Relaxed point defects in Ti7Pd11In2 (I4/mmm)

Each is one defect in a periodic cell, named by the atoms that it adds and removes. Nearby atoms may have rearranged, and its site needn't be the most stable one. Unless it was free, the lattice is the bulk crystal's, which may come from another functional.

One interstitial C atom (CIn8Pd44Ti28, net moment 0.1 μB), relaxed in r2SCAN with the lattice free:
81
Lattice="4.4376 4.4376 0.0001 4.8434 -4.8438 0.0012 12.1056 -12.1058 -29.6206" pbc="T T T"
Ti 17.002 -14.484 -29.584
Ti 18.923 -12.565 -29.583
Pd 14.697 -14.697 -28.171
Pd 16.582 -12.143 -28.171
Pd 11.948 -11.945 -28.161
Pd 14.501 -10.064 -28.172
Ti 14.384 -12.258 -26.6
Ti 16.696 -9.944 -26.601
Ti 12.053 -9.745 -26.587
Ti 14.185 -7.616 -26.587
Pd 14.578 -14.579 -25.397
Pd 16.697 -12.257 -25.371
Pd 14.382 -9.945 -25.358
Pd 12.067 -12.064 -25.35
Pd 14.406 -12.285 -23.766
Pd 16.722 -9.966 -23.766
Pd 12.016 -9.732 -23.774
Pd 14.172 -7.579 -23.773
Ti 14.351 -9.913 -22.624
Ti 12.088 -12.086 -22.533
Ti 11.891 -7.452 -22.467
Ti 9.704 -9.703 -22.408
Pd 14.341 -12.048 -20.984
Pd 16.487 -9.901 -20.984
Pd 12.189 -9.849 -20.991
Pd 14.288 -7.751 -20.991
Ti 9.694 -9.692 -19.54
In 11.9 -7.461 -19.493
In 12.097 -12.095 -19.384
Ti 14.333 -9.894 -19.352
Pd 12.004 -9.749 -17.897
Pd 14.189 -7.566 -17.897
Pd 9.612 -7.375 -17.901
Pd 11.813 -5.172 -17.901
In 9.686 -9.686 -16.379
Ti 11.902 -7.464 -16.373
Ti 7.263 -7.262 -16.372
In 9.484 -5.046 -16.328
Pd 11.985 -9.77 -14.824
Pd 14.208 -7.547 -14.824
Pd 9.605 -7.382 -14.823
Pd 11.82 -5.167 -14.823
Ti 9.68 -9.68 -13.275
In 11.91 -7.471 -13.269
In 7.268 -7.267 -13.321
Ti 9.477 -5.039 -13.278
Pd 7.121 -4.946 -11.752
Pd 9.384 -2.683 -11.752
Pd 9.596 -7.386 -11.749
Pd 11.824 -5.158 -11.749
Ti 7.274 -7.273 -10.294
In 9.465 -5.027 -10.264
In 4.831 -4.831 -10.155
Ti 7.07 -2.632 -10.112
Pd 9.426 -7.273 -8.669
Pd 7.218 -5.129 -8.662
Pd 11.711 -4.989 -8.669
Pd 9.567 -2.78 -8.662
Ti 4.825 -4.824 -7.169
Ti 7.086 -2.649 -7.244
Ti 9.453 -5.015 -7.113
Ti 7.292 -7.293 -7.018
Pd 7.109 -4.957 -5.884
Pd 9.393 -2.67 -5.884
Pd 4.839 -2.477 -5.893
Pd 6.917 -0.402 -5.893
Pd 4.766 -4.764 -4.315
Pd 4.592 -0.153 -4.273
Pd 6.941 1.933 -4.326
Pd 7.121 -2.685 -4.224
Ti 4.803 -2.469 -3.068
Ti 6.907 -0.367 -3.067
Ti 7.09 -5.027 -2.99
Ti 9.464 -2.652 -2.99
C 1.217 -1.216 -1.515
Pd 4.578 -4.576 -1.446
Pd 7.198 -2.761 -1.432
Pd 2.698 -2.699 -1.447
Pd 4.516 -0.077 -1.443
Ti 2.229 -0.205 -0.028
Ti 4.643 2.21 -0.028
